Relaxed crystal structures

Mg2ZnSbAs (P3m1), relaxed in r2SCAN:
{"group": "P3m1", "cell": {"a": 4.283, "c": 6.977}, "sites": [["Mg", "1a", 0, 0, 0], ["Sb", "1b", "1/3", "2/3", 0.254], ["Mg", "1b", "1/3", "2/3", 0.6598], ["As", "1c", "2/3", "1/3", 0.7845], ["Zn", "1c", "2/3", "1/3", 0.4056]]}

Mg5ZnSb4 (P3m1), relaxed in r2SCAN:
{"group": "P3m1", "cell": {"a": 4.498, "c": 14.475}, "sites": [["Mg", "1a", 0, 0, 0], ["Sb", "1b", "1/3", "2/3", 0.1189], ["Mg", "1b", "1/3", "2/3", 0.3135], ["Sb", "1c", "2/3", "1/3", 0.3854], ["Zn", "1c", "2/3", "1/3", 0.19], ["Mg", "1a", 0, 0, 0.4974], ["Sb", "1b", "1/3", "2/3", 0.6136], ["Mg", "1b", "1/3", "2/3", 0.8161], ["Sb", "1c", "2/3", "1/3", 0.8877], ["Mg", "1c", "2/3", "1/3", 0.6841]]}

CaCdZnSb2 (P3m1), relaxed in r2SCAN:
{"group": "P3m1", "cell": {"a": 4.569, "c": 7.556}, "sites": [["Ca", "1a", 0, 0, 0], ["Sb", "1b", "1/3", "2/3", 0.2499], ["Cd", "1b", "1/3", "2/3", 0.6299], ["Sb", "1c", "2/3", "1/3", 0.7578], ["Zn", "1c", "2/3", "1/3", 0.3674]]}

Mg4CdZnSbAs3 (P3m1), relaxed in r2SCAN:
{"group": "P3m1", "cell": {"a": 4.279, "c": 13.803}, "sites": [["Mg", "1a", 0, 0, 0], ["Sb", "1b", "1/3", "2/3", 0.1273], ["Zn", "1c", "2/3", "1/3", 0.2044], ["Mg", "1b", "1/3", "2/3", 0.333], ["As", "1c", "2/3", "1/3", 0.395], ["Mg", "1a", 0, 0, 0.5056], ["As", "1b", "1/3", "2/3", 0.6177], ["Cd", "1c", "2/3", "1/3", 0.6901], ["Mg", "1b", "1/3", "2/3", 0.8227], ["As", "1c", "2/3", "1/3", 0.8916]]}

Mg5ZnSb2As2 (P3m1), relaxed in r2SCAN:
{"group": "P3m1", "cell": {"a": 4.351, "c": 13.943}, "sites": [["Mg", "1a", 0, 0, 0], ["Sb", "1b", "1/3", "2/3", 0.1214], ["Mg", "1b", "1/3", "2/3", 0.3259], ["As", "1c", "2/3", "1/3", 0.3837], ["Zn", "1c", "2/3", "1/3", 0.1976], ["Mg", "1a", 0, 0, 0.4966], ["Sb", "1b", "1/3", "2/3", 0.6145], ["Mg", "1b", "1/3", "2/3", 0.8299], ["As", "1c", "2/3", "1/3", 0.8867], ["Mg", "1c", "2/3", "1/3", 0.6928]]}

Mg5ZnSb4 (I212121), relaxed in r2SCAN:
{"group": "I2_12_12_1", "cell": {"a": 13.262, "b": 13.221, "c": 13.013}, "sites": [["Zn", "8d", 0.3811, 0.1325, 0.3766], ["Mg", "8d", 0.3794, 0.3826, 0.142], ["Mg", "8d", 0.1366, 0.3774, 0.391], ["Mg", "8d", 0.6193, 0.858, 0.6255], ["Mg", "8d", 0.6216, 0.6185, 0.8633], ["Mg", "8d", 0.8571, 0.6244, 0.6181], ["Sb", "8d", 0.255, 0.2517, 0.26], ["Sb", "4a", 0.9847, 0, 0.25], ["Sb", "4a", 0.4797, 0, 0.25], ["Sb", "4b", 0.25, 0.9827, 0], ["Sb", "4b", 0.25, 0.4804, 0], ["Sb", "4c", 0, 0.25, 0.9851], ["Sb", "4c", 0, 0.25, 0.502]]}

Mg5ZnSb4 (Pm), relaxed in r2SCAN:
{"group": "Pm", "cell": {"a": 7.804, "b": 4.497, "c": 7.227, "beta": 90.14}, "sites": [["Mg", "1a", 0, 0, 0], ["Mg", "1b", 0.4945, 0.5, 0.0105], ["Sb", "1a", 0.3445, 0, 0.2426], ["Sb", "1b", 0.8162, 0.5, 0.2424], ["Mg", "1a", 0.3356, 0, 0.6397], ["Mg", "1b", 0.8251, 0.5, 0.6369], ["Sb", "1a", 0.6659, 0, 0.7874], ["Sb", "1b", 0.1617, 0.5, 0.7781], ["Zn", "1a", 0.6693, 0, 0.3976], ["Mg", "1b", 0.1597, 0.5, 0.3682]]}
